Relaxed structures: amorphous SiO2/HfO2 with an oxide layer of 75% In and 25% Po

Each slab has the added oxide between SiO2 below and HfO2 above. Learned potentials melted, quenched and relaxed it. DFT then relaxed only its middle, for up to 12 steps.

A slab (Hf24In6O109Po2Si24), relaxed in r2SCAN:
165
Lattice="10.5 0 0 0 10.5 0 0 0 29" pbc="T T F"
O 6.974 1.133 5.165
O 4.211 0.313 5.346
O 1.548 0.157 5.389
O 9.504 0.503 5.355
O 8.792 3.213 5.355
Si 8.408 1.641 5.754
O 10.424 8.464 5.883
Si 5.689 0.572 6.016
O 9.564 5.928 6.003
Si 0.152 10.073 6.049
Si 2.854 0.858 6.061
O 3.076 2.492 6.136
Si 8.686 4.574 6.3
O 7.142 5.053 6.282
O 6.045 9.573 6.51
Si 9.586 7.378 6.78
O 4.683 4.481 6.899
O 8.088 7.968 6.879
O 5.433 1.809 7.052
Si 4.251 2.934 7.198
Si 5.97 5.375 7.345
O 8.391 1.663 7.388
O 5.741 6.997 7.425
Si 6.633 8.383 7.423
O 2.651 0.529 7.672
O 0.504 2.255 7.727
O 0.215 10.229 7.684
O 9.149 4.119 7.794
Si 9.465 2.589 8.19
Si 1.196 0.878 8.305
O 10.138 7.206 8.313
O 3.826 2.789 8.738
O 6.43 4.784 8.781
O 6.766 9.087 8.865
Si 10.386 7.867 9.75
O 9.59 2.59 9.809
O 1.158 8.879 9.839
O 1.351 0.888 9.921
Si 3.156 3.51 10.047
O 1.538 3.896 10.059
O 4.151 4.858 10.13
O 8.954 8.414 10.187
Si 7.644 9.369 10.191
Si 5.823 4.7 10.275
O 8.041 0.375 10.405
Si 0.071 3.484 10.81
O 0.409 6.782 10.833
O 6.157 3.283 10.946
Si 1.302 10.093 10.929
O 6.438 5.944 11.121
O 9.576 4.73 11.195
O 4.399 7.563 11.366
O 6.728 8.712 11.421
O 3.356 2.815 11.492
Po 2.746 6.385 11.784
Si 5.926 7.318 11.784
O 2.567 9.944 11.909
O 10.494 10.066 11.87
In 9.12 1.17 11.977
O 5.836 0.808 12.125
O 0.219 2.573 12.123
Si 10.181 5.962 12.079
Si 6.221 2.354 12.309
O 7.733 2.481 12.908
O 3.821 5.104 12.894
O 0.952 5.301 12.886
O 9.335 7.021 12.896
Si 3.688 3.473 12.965
O 2.351 7.667 13.276
O 5.173 3.003 13.382
O 6.12 7.454 13.383
Si 2.675 9.296 13.427
Hf 6.146 9.849 13.461
O 8.237 10.255 13.458
In 9.814 8.926 13.606
O 4.169 9.547 13.938
O 2.631 3.016 14.081
O 1.349 9.635 14.343
In 0.589 3.516 14.494
O 10.151 1.595 14.63
O 6.205 0.71 14.9
In 8.047 1.654 14.923
Si 6.148 7.143 15.036
O 7.238 6.033 15.343
O 10.184 5.306 15.434
O 4.643 6.738 15.453
O 6.414 8.702 15.466
O 9.549 8.33 15.577
Po 0.828 6.942 15.793
O 2.352 5.439 15.947
In 1.042 0.557 15.994
O 3.143 0.594 15.987
O 8.279 3.323 15.971
In 3.539 2.601 16.055
O 4.715 4.27 16.36
Si 3.903 5.678 16.432
O 1.373 2.719 16.467
Hf 5.111 10.281 16.543
Hf 8.396 5.062 16.687
O 5.184 1.709 17.166
Hf 8.537 8.872 17.374
O 4.019 8.969 17.451
O 10.213 10.388 17.451
O 7.022 10.201 17.617
O 0.217 7.272 17.695
O 7.678 7.068 17.778
O 3.8 6.223 17.939
O 7.124 4.506 18.179
O 10.122 4.672 18.16
Hf 1.274 3.35 18.428
Hf 5.479 3.221 18.47
O 3.364 3.527 18.53
O 8.8 9.261 19.302
Hf 6.883 6.115 19.447
Hf 0.184 6.176 19.416
Hf 3.58 8.84 19.378
O 1.046 1.828 19.514
O 1.849 9.804 19.454
Hf 0 0.046 19.551
Hf 7.044 0.102 19.726
Hf 3.51 5.415 19.733
O 5.909 1.901 19.806
O 1.571 4.758 19.829
O 5.201 9.911 19.762
O 5.368 4.703 19.896
O 2.095 7.146 19.932
O 5.178 7.189 19.947
O 8.798 1.264 19.994
O 8.81 6.511 20.046
O 0.078 3.458 21.585
O 3.571 3.459 21.582
O 7.082 3.457 21.584
O 0.077 8.707 21.578
O 3.574 8.706 21.577
O 7.082 8.706 21.578
O 0.075 0.93 21.779
O 3.573 0.929 21.776
O 7.079 0.929 21.774
O 0.074 6.178 21.777
O 3.577 6.178 21.777
O 7.075 6.177 21.773
Hf 1.824 2.045 22.068
Hf 5.325 2.043 22.061
Hf 8.827 2.047 22.066
Hf 1.824 7.293 22.059
Hf 5.326 7.293 22.062
Hf 8.825 7.295 22.059
Hf 0.074 4.708 23.17
Hf 3.574 4.707 23.168
Hf 7.075 4.709 23.168
Hf 0.075 9.955 23.165
Hf 3.574 9.954 23.163
Hf 7.077 9.958 23.163
O 1.827 3.411 23.544
O 5.322 3.412 23.532
O 8.83 3.412 23.543
O 1.827 8.658 23.534
O 5.326 8.661 23.532
O 8.828 8.661 23.535
O 1.824 0.6 23.594
O 5.326 0.602 23.586
O 8.825 0.604 23.593
O 1.824 5.854 23.591
O 5.327 5.855 23.594
O 8.821 5.856 23.591

A slab (Hf24In6O109Po2Si24), relaxed in r2SCAN:
165
Lattice="10.5 0 0 0 10.5 0 0 0 29" pbc="T T F"
O 3.003 5.303 5.187
O 2.218 7.992 5.22
O 0.328 6.162 5.42
O 0.389 10.054 5.457
O 3.007 0.001 5.75
O 3.948 2.685 5.741
Si 1.937 6.441 5.725
O 8.006 0.011 5.878
O 9.13 8.247 5.946
Si 4.059 4.326 6.033
O 5.602 4.932 5.967
Si 1.809 9.397 5.982
O 8.254 5.712 6.185
Si 9.46 9.825 6.241
Si 9.542 6.713 6.298
Si 3.913 1.186 6.459
O 5.473 0.71 6.615
Si 6.841 5.403 6.964
Si 6.946 0.243 7.121
O 2.064 6.485 7.35
O 3.537 4.511 7.514
O 1.465 8.93 7.545
O 9.767 10.467 7.731
O 6.519 6.773 7.788
O 10.076 6.903 7.825
O 3.166 1.264 7.905
O 7.048 4.171 8.02
O 6.835 9.361 7.991
O 7.665 1.368 8.073
Si 1.074 7.456 8.185
Si 9.141 1.09 8.747
Si 6.793 7.977 8.847
O 10.055 2.446 8.983
Si 3.381 4.369 9.1
O 2.078 3.375 9.288
Si 3.14 0.611 9.364
O 3.785 9.633 9.362
O 4.845 3.787 9.471
Si 6.431 3.755 9.498
O 1.245 7.419 9.757
O 8.099 7.816 9.801
Si 0.593 3.344 9.93
O 5.575 7.899 9.927
O 3.245 5.642 10.051
O 8.987 0.34 10.157
O 1.729 0.56 10.168
O 4.092 1.529 10.267
O 6.645 2.319 10.311
O 0.226 4.904 10.255
O 7.026 4.854 10.528
Si 4.735 9.11 10.583
Si 0.734 6.342 10.869
O 5.874 10.284 10.914
Si 5.508 1.368 11.001
O 0.587 2.558 11.364
Si 8.492 7.669 11.369
O 9.966 7.106 11.5
Si 1.315 1.14 11.631
Si 9.07 0.091 11.718
O 3.922 8.774 11.91
Si 7.173 5.074 12.124
In 3.736 5.45 12.055
O 1.741 6.351 12.129
O 8.461 9.14 12.105
O 0.149 0.118 12.208
O 3.171 3.549 12.272
O 7.609 6.641 12.251
O 8.261 1.209 12.543
O 5.119 1.701 12.547
O 8.183 3.947 12.73
O 2.474 1.146 12.767
O 5.767 5.058 12.94
Si 3.671 2.291 13.081
In 2.466 8.052 13.151
Si 8.266 2.524 13.539
O 3.733 6.608 13.824
O 6.939 2.279 14.418
O 9.602 2.387 14.45
Po 6.395 10.127 14.536
In 5.58 6.423 14.639
O 1.269 8.773 14.563
O 3.892 2.562 14.665
O 6.57 8.156 14.734
Po 0.049 10.296 14.949
O 8.033 10.338 15.712
O 1.446 0.934 15.809
O 4.991 10.385 15.891
In 6.266 3.33 16.006
O 8.009 4.855 16.005
In 2.477 2.876 16.056
O 5.218 5.129 16.178
In 9.465 3.337 16.3
O 0.882 4.168 16.38
O 10.237 9.735 16.936
O 7.755 2.28 17.252
O 5.254 2.31 17.532
Hf 8.404 0.355 17.652
O 3.12 4.227 17.697
O 10.091 6.752 17.681
O 2.942 9.545 17.684
O 2.845 1.596 17.766
O 10.188 1.636 17.751
Hf 8.152 5.839 17.766
O 2.965 6.685 17.847
O 6.51 7.137 17.766
Hf 4.605 0.271 17.852
Hf 1.312 0.232 17.988
Hf 1.296 5.419 18.034
Hf 4.787 5.482 18.204
O 6.558 10.282 18.183
O 9.507 4.345 18.391
O 6.752 4.565 18.495
O 8.568 9.31 19.094
Hf 6.404 2.707 19.194
Hf 2.999 8.138 19.246
Hf 3.114 2.891 19.349
Hf 10.045 7.951 19.325
Hf 6.576 8.412 19.302
Hf 10.13 2.776 19.418
O 1.126 9.223 19.356
O 4.713 9.261 19.373
O 1.336 3.981 19.464
O 8.258 1.725 19.739
O 4.716 4.042 19.673
O 8.273 6.801 19.746
O 1.269 1.43 19.782
O 4.723 1.446 19.778
O 1.238 6.683 19.775
O 4.753 6.806 19.767
O 3.004 2.666 21.441
O 6.501 2.666 21.438
O 10.002 2.668 21.438
O 3.004 7.913 21.425
O 6.507 7.917 21.424
O 10.011 7.914 21.422
O 3.005 0.139 21.629
O 6.504 0.14 21.632
O 10.007 0.14 21.626
O 3.007 5.384 21.624
O 6.506 5.387 21.617
O 10.006 5.386 21.622
Hf 1.256 1.255 21.92
Hf 4.755 1.256 21.925
Hf 8.256 1.256 21.922
Hf 1.257 6.501 21.905
Hf 4.756 6.503 21.903
Hf 8.256 6.504 21.903
Hf 3.006 3.919 23.023
Hf 6.505 3.922 23.018
Hf 10.004 3.92 23.02
Hf 3.005 9.162 23.012
Hf 6.506 9.165 23.014
Hf 10.008 9.163 23.01
O 1.251 2.621 23.395
O 4.757 2.624 23.398
O 8.253 2.626 23.394
O 1.256 5.064 23.438
O 4.757 5.068 23.439
O 8.253 5.07 23.437
O 1.255 7.865 23.38
O 4.759 7.871 23.376
O 8.258 7.871 23.376
O 1.256 10.308 23.442
O 4.752 10.311 23.447
O 8.259 10.312 23.442

A slab (Hf24In6O109Po2Si24), relaxed in r2SCAN:
165
Lattice="10.5 0 0 0 10.5 0 0 0 29" pbc="T T F"
O 7.656 1.917 5.338
O 2.867 2.865 5.303
O 5.545 3.432 5.269
O 0.218 3.483 5.264
O 0.972 0.906 5.401
O 0.403 8.743 5.458
O 8.999 10.304 5.458
O 10.279 6.094 5.575
O 8.203 4.44 5.674
Si 1.363 2.436 5.792
Si 7.058 3.302 5.886
Si 9.795 4.607 6.025
O 2.228 7.192 5.987
Si 0.024 10.211 5.979
Si 4.264 2.882 6.149
Si 7.805 0.562 6.203
Si 0.621 7.326 6.198
O 6.435 10.212 6.199
O 4.045 9.175 6.448
O 4.459 1.349 6.677
Si 3.308 7.849 6.996
Si 5.028 10.358 6.981
O 4.31 6.599 7.286
O 1.403 2.57 7.413
O 4.238 3.925 7.406
O 6.815 3.069 7.457
O 10.083 4.404 7.636
O 0.079 10.281 7.617
O 8.265 0.832 7.748
O 2.075 5.135 7.818
O 0.199 7.421 7.783
Si 3.682 5.298 8.04
Si 1.043 3.939 8.213
O 2.537 8.238 8.385
O 5.268 10.115 8.56
Si 9.358 0.05 8.669
Si 6.494 3.124 9.03
Si 1.131 7.776 9.125
O 8.662 9.257 9.256
O 5.069 2.384 9.372
O 6.526 4.718 9.383
O 3.944 5.524 9.612
O 0.813 3.462 9.726
O 10.138 1.029 9.757
O 2.473 1.488 9.795
O 7.611 2.424 9.957
O 7.785 6.988 10.076
O 0.728 8.971 10.128
Si 5.123 9.558 10.076
Si 0.949 1.904 10.196
O 1.202 6.458 10.168
O 4.391 8.127 10.233
Si 3.977 1.747 10.38
Si 7.949 8.545 10.499
Si 7.045 5.646 10.591
Si 4.315 6.598 10.775
O 6.562 9.322 10.752
O 4.421 0.264 10.905
O 5.743 6.173 11.418
O 3.893 2.779 11.625
O 8.046 4.822 11.567
Si 1.607 6.091 11.734
O 0.833 1.945 11.818
Po 8.18 2.829 11.942
O 3.178 6.503 11.899
O 8.736 8.721 11.89
In 0.265 8.952 12.128
O 1.445 4.55 12.182
O 6.354 2.909 12.774
O 0.816 7.037 12.791
Si 0.796 3.236 12.903
Si 4.747 3.038 12.986
O 9.743 3.524 13.194
O 4.427 4.424 13.692
O 1.449 9.52 13.724
O 4.383 1.716 13.894
In 2.411 0.775 14.082
O 1.62 2.64 14.145
Po 7.642 7.82 14.079
O 9.517 8.51 14.425
O 6.761 9.454 14.767
O 5.385 7.025 14.925
Hf 0.754 7.591 14.99
O 10.34 5.818 15.142
Hf 4.129 5.512 15.357
O 2.568 6.703 15.446
O 3.563 10.48 15.674
O 8.232 3.893 15.756
O 7.982 6.6 15.781
In 4.952 8.844 15.782
In 4.805 1.856 15.922
Si 9.027 5.281 15.89
O 3.74 3.635 16.218
O 1.006 8.25 16.925
O 6.441 1.653 17.198
O 4.173 5.822 17.419
O 1.26 1.718 17.462
O 9.304 5.217 17.525
O 6.274 8.872 17.454
O 3.665 8.639 17.555
O 8.865 8.81 17.622
O 8.932 1.603 17.664
O 1.531 5.096 17.68
O 6.686 5.163 17.718
In 2.468 10.412 17.717
O 3.806 1.596 17.763
Hf 7.766 3.422 17.783
Hf 2.44 6.926 17.816
Hf 2.45 3.295 17.887
In 7.621 7.056 17.902
Hf 7.712 10.449 17.946
Hf 10.375 1.624 19.075
Hf 5.197 5.254 19.113
Hf 10.246 8.616 19.095
O 0.905 10.271 19.092
Hf 5.142 1.662 19.232
O 6.25 3.324 19.245
Hf 10.484 5.157 19.177
Hf 5.002 8.702 19.182
O 0.993 7.006 19.275
O 0.975 3.345 19.402
O 6.165 7.043 19.436
O 6.286 10.493 19.368
O 8.961 3.507 19.487
O 3.714 3.556 19.491
O 8.987 6.898 19.583
O 3.636 6.978 19.588
O 3.723 10.383 19.626
O 8.936 10.432 19.608
O 4.836 1.695 21.244
O 10.087 1.696 21.245
O 4.839 5.197 21.246
O 10.089 5.197 21.247
O 4.839 8.695 21.246
O 10.088 8.695 21.245
O 2.31 1.694 21.44
O 7.56 1.693 21.439
O 2.309 5.192 21.441
O 7.561 5.192 21.441
O 2.311 8.691 21.441
O 7.56 8.693 21.441
Hf 3.424 3.442 21.729
Hf 8.675 3.442 21.729
Hf 3.425 6.942 21.73
Hf 8.674 6.944 21.729
Hf 3.423 10.443 21.728
Hf 8.674 10.443 21.728
Hf 0.838 1.691 22.829
Hf 6.087 1.691 22.829
Hf 0.838 5.191 22.831
Hf 6.089 5.191 22.83
Hf 0.838 8.69 22.83
Hf 6.088 8.691 22.829
O 4.793 3.445 23.201
O 10.042 3.445 23.203
O 4.791 6.945 23.204
O 10.042 6.947 23.205
O 4.792 10.446 23.202
O 10.042 10.445 23.202
O 1.984 3.441 23.255
O 7.234 3.441 23.253
O 1.983 6.939 23.253
O 7.233 6.94 23.253
O 1.984 10.441 23.251
O 7.234 10.441 23.252

A slab (Hf24In6O109Po2Si24), relaxed in r2SCAN:
165
Lattice="10.5 0 0 0 10.5 0 0 0 29" pbc="T T F"
O 1.528 5.65 5.303
O 10.086 7.745 5.402
O 4.692 8.739 5.444
O 2.357 2.89 5.504
O 7.409 8.107 5.49
O 2.846 0.21 5.551
O 0.362 1.265 5.578
O 3.949 4.829 5.928
O 2.122 8.178 5.923
Si 0.961 7.053 5.984
O 8.904 10.155 5.972
Si 1.901 1.433 6.066
Si 2.369 4.428 6.058
Si 8.849 8.543 6.123
O 8.444 2.309 6.203
O 6.804 4.389 6.216
Si 3.306 9.261 6.15
Si 5.981 8.136 6.254
Si 9.491 1.085 6.423
Si 5.364 5.053 6.697
O 5.612 6.641 6.737
Si 8.04 3.655 7.027
O 9.398 4.539 7.279
O 1.598 4.3 7.513
O 0.579 6.617 7.501
O 6.166 9.104 7.562
O 1.927 1.31 7.699
O 8.875 8.168 7.697
O 3.611 9.394 7.75
O 9.86 1.13 8.011
Si 0.256 5.11 8.017
O 5.057 4.369 8.128
O 7.438 3.297 8.504
Si 4.966 9.235 8.64
Si 0.757 1.27 8.815
Si 6.042 3.703 9.248
Si 8.873 8.435 9.242
O 4.943 7.88 9.492
O 10.36 5.217 9.569
O 8.323 9.924 9.62
O 1.122 10.44 9.733
O 5.006 10.41 9.727
O 5.387 2.374 9.847
O 0.53 2.411 9.91
O 7.837 7.352 9.863
O 10.298 8.244 9.968
O 2.409 8.095 10.16
O 6.212 4.668 10.547
Si 1.115 9.019 10.536
Si 3.875 7.678 10.679
Si 5.401 1.069 10.77
O 4.016 6.102 11.006
Si 10.107 5.055 11.175
Si 8.187 10.351 11.172
O 6.828 0.666 11.44
Si 10.301 2.248 11.376
O 9.385 3.59 11.467
Si 7.886 7.235 11.471
O 9.41 0.857 11.562
Si 5.373 5.49 11.662
O 9.07 6.192 11.799
O 1.02 5.092 11.89
O 4.447 1.321 12.037
O 4.229 8.516 12.037
O 7.989 8.867 11.963
O 6.44 6.726 12.063
O 1.087 9.056 12.16
O 0.962 2.183 12.491
O 4.819 4.777 12.993
In 1.972 3.877 13.234
In 2.55 8.052 13.45
O 2.906 10.384 13.548
Si 4.051 1.026 13.596
In 5.798 8.737 13.576
O 2.32 5.98 14.036
Po 0.856 0.218 14.101
O 3.445 2.381 14.285
O 5.319 0.245 14.396
O 7.503 7.83 14.362
O 4.418 7.571 14.535
O 9.345 9.851 14.491
O 9.852 6.984 14.726
Hf 4.385 5.607 14.801
Si 8.98 8.379 14.914
O 1.373 8.921 14.968
O 1.178 3.764 15.148
O 6.243 5.303 15.332
Hf 0.825 5.755 15.631
Hf 7.943 6.093 15.822
O 1.698 0.803 15.892
O 3.262 4.688 16.202
O 9.413 4.817 16.15
Hf 2.575 2.654 16.488
O 2.074 7.177 16.517
O 8.614 8.149 16.512
O 5.403 2.769 16.621
In 5.501 0.71 16.653
Hf 2.083 9.18 16.973
O 4.35 9.283 17.141
O 3.537 1.154 17.556
O 7.357 5.789 17.641
O 7.409 0.447 17.67
O 0.767 5.494 17.71
O 0.996 2.777 17.793
O 0.272 9.826 17.769
O 4.625 6.53 17.93
O 7.792 3.311 17.984
Hf 5.903 4.139 18.034
Hf 9.758 4.04 18.149
Hf 2.904 5.576 18.105
Hf 8.74 9.387 18.171
O 3.685 3.684 18.493
O 2.377 8.24 18.812
O 6.879 8.345 18.824
Po 4.722 8.428 18.971
In 0.539 1.109 19.217
O 9.351 7.828 19.249
Hf 7.664 1.719 19.326
Hf 4.051 1.716 19.458
O 9.533 2.523 19.469
O 5.882 2.693 19.493
Hf 7.653 6.556 19.468
In 0.719 7.063 19.488
O 5.418 0.162 19.698
O 9.307 5.292 19.729
O 9.061 0.092 19.799
O 2.382 0.542 19.883
O 6.066 5.365 19.851
O 2.19 5.572 19.919
O 0.539 1.449 21.523
O 4.04 1.448 21.525
O 7.542 1.45 21.524
O 0.542 6.697 21.523
O 4.04 6.698 21.52
O 7.54 6.7 21.522
O 0.544 4.172 21.719
O 4.042 4.171 21.72
O 7.542 4.173 21.718
O 0.546 9.423 21.721
O 4.043 9.421 21.721
O 7.542 9.423 21.719
Hf 2.295 0.036 22.01
Hf 5.793 0.037 22.009
Hf 9.294 0.036 22.008
Hf 2.293 5.286 22.007
Hf 5.792 5.287 22.006
Hf 9.293 5.287 22.005
Hf 0.543 2.7 23.108
Hf 4.043 2.701 23.109
Hf 7.543 2.701 23.108
Hf 0.544 7.95 23.107
Hf 4.042 7.949 23.107
Hf 7.542 7.951 23.107
O 2.291 1.408 23.48
O 5.792 1.408 23.48
O 9.293 1.404 23.48
O 2.293 3.849 23.537
O 5.793 3.849 23.534
O 9.293 3.846 23.53
O 2.295 6.658 23.477
O 5.791 6.657 23.477
O 9.291 6.655 23.477
O 2.293 9.098 23.539
O 5.792 9.098 23.535
O 9.293 9.095 23.53

A slab (Hf24In6O109Po2Si24), relaxed in r2SCAN:
165
Lattice="10.5 0 0 0 10.5 0 0 0 29" pbc="T T F"
O 2.196 9.582 5.15
O 3.457 1.497 5.29
O 4.907 9.695 5.309
O 2.229 6.995 5.435
O 3.56 4.339 5.533
O 10.252 8.343 5.666
Si 3.481 10.419 5.721
Si 1.383 8.343 5.869
O 7.583 8.795 5.92
Si 3.714 2.834 6.22
Si 2.72 5.62 6.199
O 10.402 2.577 6.43
Si 6.082 9.27 6.385
O 9.355 0.16 6.506
O 1.267 4.969 6.52
Si 9.071 9.065 6.577
O 5.261 2.635 6.74
O 6.335 0.138 7.201
Si 0.986 3.529 7.194
O 5.471 8.047 7.249
Si 9.438 1.567 7.286
O 2.467 2.821 7.316
O 7.912 2.169 7.439
O 3.667 6.087 7.446
O 3.37 10.364 7.361
O 1.453 8.596 7.475
Si 6.341 1.71 7.556
O 9.073 8.654 8.165
Si 4.519 7.212 8.258
Si 2.511 9.425 8.379
O 0.241 3.894 8.567
O 10.253 1.353 8.68
O 9.43 6.233 8.906
O 3.45 8.221 8.969
O 6.115 2.084 9.121
O 5.513 6.54 9.321
O 8.213 3.883 9.523
Si 9.635 4.702 9.456
Si 9.198 7.717 9.47
O 1.853 10.445 9.488
Si 0.591 0.91 9.979
Si 6.929 3.083 10.12
O 0.053 8.112 10.293
O 7.895 7.73 10.364
O 5.836 4.208 10.542
Si 5.337 5.728 10.676
O 1.079 2.218 10.851
O 10.232 4.57 10.97
O 3.76 5.818 11.049
O 10.226 0.058 11.051
O 7.372 2.116 11.366
Si 0.11 9.061 11.614
O 6.562 10.007 11.617
Si 0.645 3.511 11.804
O 6.152 6.299 12.026
Si 6.513 0.966 12.208
O 2.001 4.296 12.204
In 7.524 8.35 12.228
O 4.973 1.473 12.264
O 1.548 9.044 12.343
Si 3.196 5.305 12.485
Po 3.218 0.465 12.579
O 9.557 8.522 12.733
O 10.405 3.073 13.186
O 7.299 4.176 13.151
O 4.534 4.594 13.152
Si 6.078 5.132 13.237
O 2.829 6.577 13.47
O 7.247 1.044 13.703
O 2.726 2.03 13.741
In 8.479 2.697 13.82
O 3.84 9.721 13.94
Po 0.992 7.554 14.201
O 6.801 8.499 14.205
O 0.073 5.816 14.569
O 6.076 5.917 14.665
Si 3.053 2.874 15.107
O 2.649 4.467 15.05
Si 6.691 7.311 15.321
In 0.358 4.011 15.506
In 3.797 6.113 15.544
O 1.327 9.998 15.526
O 9.185 10.225 15.505
In 7.148 10.285 15.493
O 4.547 2.689 15.636
O 9.037 2.951 15.792
O 2.196 7.488 15.921
O 1.748 2.436 16.025
O 8.128 7.255 16.014
In 3.399 9.84 15.972
O 5.271 7.626 16.132
O 5.283 0.187 16.215
Si 10.494 10.21 16.394
O 7.277 0.972 17.409
Hf 5.241 1.934 17.401
O 0.025 0.96 17.509
O 3.25 0.849 17.585
O 10.467 8.99 17.573
O 0.106 3.651 17.75
O 3.577 6.156 17.696
O 6.85 3.39 17.802
O 10.486 6.435 17.79
Hf 8.676 2.415 17.853
O 6.86 6.233 17.926
O 3.486 8.764 17.871
O 6.972 8.804 17.905
O 3.561 3.307 17.994
Hf 8.607 7.381 18.035
Hf 1.796 2.281 18.126
Hf 1.764 7.413 18.088
Hf 5.266 7.488 18.276
O 5.265 0.798 19.193
Hf 10.482 4.965 19.339
Hf 3.495 10.201 19.336
Hf 7.042 10.246 19.276
O 8.785 0.868 19.412
Hf 3.571 4.772 19.372
Hf 6.89 4.775 19.35
Hf 10.447 10.176 19.372
O 1.805 6.01 19.51
O 8.71 6.006 19.537
O 1.686 0.795 19.569
O 8.754 3.515 19.654
O 5.16 6.066 19.701
O 1.647 8.734 19.7
O 8.816 8.777 19.715
O 1.693 3.518 19.804
O 5.201 8.843 19.818
O 5.253 3.568 19.892
O 3.475 9.927 21.44
O 6.977 9.928 21.442
O 10.478 9.928 21.44
O 3.478 4.679 21.459
O 6.98 4.681 21.459
O 10.479 4.68 21.458
O 3.483 2.154 21.648
O 10.48 2.157 21.649
O 3.48 7.402 21.643
O 6.979 7.402 21.642
O 10.479 7.402 21.641
O 6.982 2.157 21.65
Hf 1.731 3.271 21.945
Hf 5.231 3.271 21.945
Hf 8.73 3.273 21.945
Hf 1.729 8.52 21.925
Hf 5.23 8.519 21.924
Hf 8.73 8.518 21.925
Hf 3.481 0.681 23.028
Hf 6.981 0.682 23.029
Hf 10.48 0.682 23.028
Hf 3.479 5.939 23.039
Hf 6.979 5.939 23.039
Hf 10.479 5.938 23.038
O 1.727 4.647 23.413
O 5.229 4.647 23.413
O 8.728 4.647 23.414
O 1.731 9.894 23.393
O 5.228 9.893 23.392
O 8.732 9.892 23.393
O 1.731 1.832 23.464
O 5.232 1.831 23.467
O 8.731 1.831 23.466
O 1.728 7.088 23.458
O 5.229 7.089 23.46
O 8.729 7.088 23.46

A slab (Hf24In6O109Po2Si24), relaxed in r2SCAN:
165
Lattice="10.5 0 0 0 10.5 0 0 0 29" pbc="T T F"
O 2.8 1.732 5.052
O 3.78 4.45 5.145
O 2.109 9.531 5.285
O 5.702 6.305 5.4
O 2.849 6.98 5.477
Si 3.501 2.99 5.834
Si 4.111 5.93 5.796
O 8.087 7.658 5.871
Si 2.239 0.499 5.983
Si 1.842 8.138 6.126
O 0.204 7.961 6.183
O 4.866 2.257 6.324
O 8.111 5.045 6.273
Si 7.133 6.383 6.272
O 0.777 1.049 6.41
O 9.102 10.183 6.388
Si 9.228 8.556 6.64
O 8.94 2.442 6.697
Si 9.775 1.052 6.997
O 2.535 3.349 7.099
O 3.264 0.193 7.264
Si 8.142 3.76 7.298
O 4.159 5.885 7.42
O 6.579 3.515 7.576
O 2.259 8.384 7.695
Si 5.511 2.351 7.799
O 6.653 6.576 7.815
O 4.837 8.443 7.829
O 8.918 8.432 8.231
Si 3.508 9.333 8.158
Si 5.133 6.892 8.263
O 6.283 1.079 8.444
O 9.939 0.973 8.617
Si 2.794 3.078 8.668
O 8.663 4.085 8.809
O 4.367 2.756 8.868
Si 9.373 9.835 9.154
O 1.802 1.979 9.284
O 2.474 4.483 9.462
O 3.208 9.761 9.69
Si 6.565 0.363 9.919
O 5.05 6.863 9.874
O 8.065 10.317 9.892
O 5.79 9.437 10.245
Si 9.32 4.032 10.264
O 10.393 9.276 10.253
O 0.083 5.062 10.457
O 9.916 2.547 10.585
Si 0.959 2.114 10.667
Si 1.637 4.743 10.846
Si 5.462 8.018 10.969
O 6.426 1.359 11.156
O 8.125 4.201 11.313
O 1.106 0.71 11.392
O 1.7 3.249 11.557
Po 3.174 9.986 11.744
Si 0.193 9.867 11.754
O 2.416 5.686 11.89
O 4.135 8.268 11.882
O 6.556 7.399 11.965
O 1.496 8.976 12.267
O 9.398 10.22 12.566
In 7.755 0.922 12.725
Po 4.13 4.756 12.675
Si 8.081 4.228 12.935
O 6.717 5.068 13.228
O 9.405 4.975 13.419
Si 6.32 6.663 13.426
O 4.694 6.432 13.644
O 7.917 2.791 13.675
O 6.421 10.242 13.669
O 1.234 0.665 14.196
O 3.51 3.792 14.21
O 3.93 0.009 14.371
O 7.126 7.322 14.579
Si 5.526 0.188 14.91
Si 10.079 5.152 14.913
Si 2.478 0.296 15.123
O 0.825 4.148 15.07
O 10.429 6.699 15.057
O 5.793 1.762 15.322
In 0.587 2.246 15.659
O 2.656 1.693 15.969
O 8.905 4.607 15.974
O 9.118 1.683 16.066
In 4.195 3.031 16.077
Hf 7.473 2.945 16.209
O 9.236 9.296 16.153
O 2.145 9.604 16.179
O 5.833 9.8 16.231
O 5.861 4.254 16.34
In 0.521 8.195 16.263
In 7.409 8.298 16.275
Hf 9.239 0.291 17.626
O 0.629 1.3 17.701
O 7.228 1.454 17.703
O 7.277 6.697 17.696
O 0.771 6.679 17.802
O 4.1 1.211 17.994
O 3.764 3.863 17.983
O 7.624 3.934 18.09
O 0.598 4.009 18.098
In 9.335 5.224 18.063
O 3.999 6.359 18.054
Hf 5.76 5.281 18.248
O 4.01 9.209 18.225
O 0.43 9.347 18.161
O 7.572 9.399 18.192
Hf 2.298 10.444 18.34
Hf 5.705 10.459 18.395
Hf 2.24 5.295 18.513
O 9.223 1.373 19.43
Hf 0.457 2.578 19.543
O 9.251 6.671 19.521
Hf 4.006 2.54 19.593
Hf 7.547 2.56 19.617
Hf 4.049 7.769 19.623
Hf 0.435 7.914 19.634
Hf 7.577 7.886 19.615
O 2.223 1.433 19.738
O 5.837 6.675 19.791
O 5.802 1.408 19.866
O 5.702 3.964 19.889
O 2.234 6.687 19.926
O 2.218 9.22 20.02
O 9.273 3.831 20.089
O 2.283 3.952 20.075
O 5.776 9.188 20.052
O 9.261 9.074 20.162
O 0.509 2.764 21.724
O 4.009 2.763 21.72
O 7.509 2.762 21.722
O 0.508 8.014 21.72
O 4.01 8.012 21.721
O 7.509 8.013 21.721
O 0.509 0.04 21.917
O 4.01 0.039 21.916
O 7.51 0.04 21.918
O 0.511 5.292 21.914
O 4.01 5.29 21.918
O 7.511 5.289 21.918
Hf 2.259 4.178 22.206
Hf 5.759 4.177 22.206
Hf 9.26 4.177 22.205
Hf 2.258 9.427 22.203
Hf 5.76 9.427 22.205
Hf 9.258 9.428 22.205
Hf 0.51 1.513 23.306
Hf 4.01 1.513 23.304
Hf 7.509 1.514 23.306
Hf 0.51 6.762 23.303
Hf 4.01 6.763 23.305
Hf 7.511 6.762 23.305
O 2.259 0.367 23.728
O 5.759 0.367 23.73
O 9.26 0.369 23.73
O 2.263 2.808 23.678
O 5.755 2.808 23.678
O 9.256 2.809 23.68
O 2.258 5.617 23.73
O 5.76 5.617 23.73
O 9.262 5.617 23.73
O 2.258 8.058 23.676
O 5.759 8.057 23.678
O 9.258 8.057 23.678
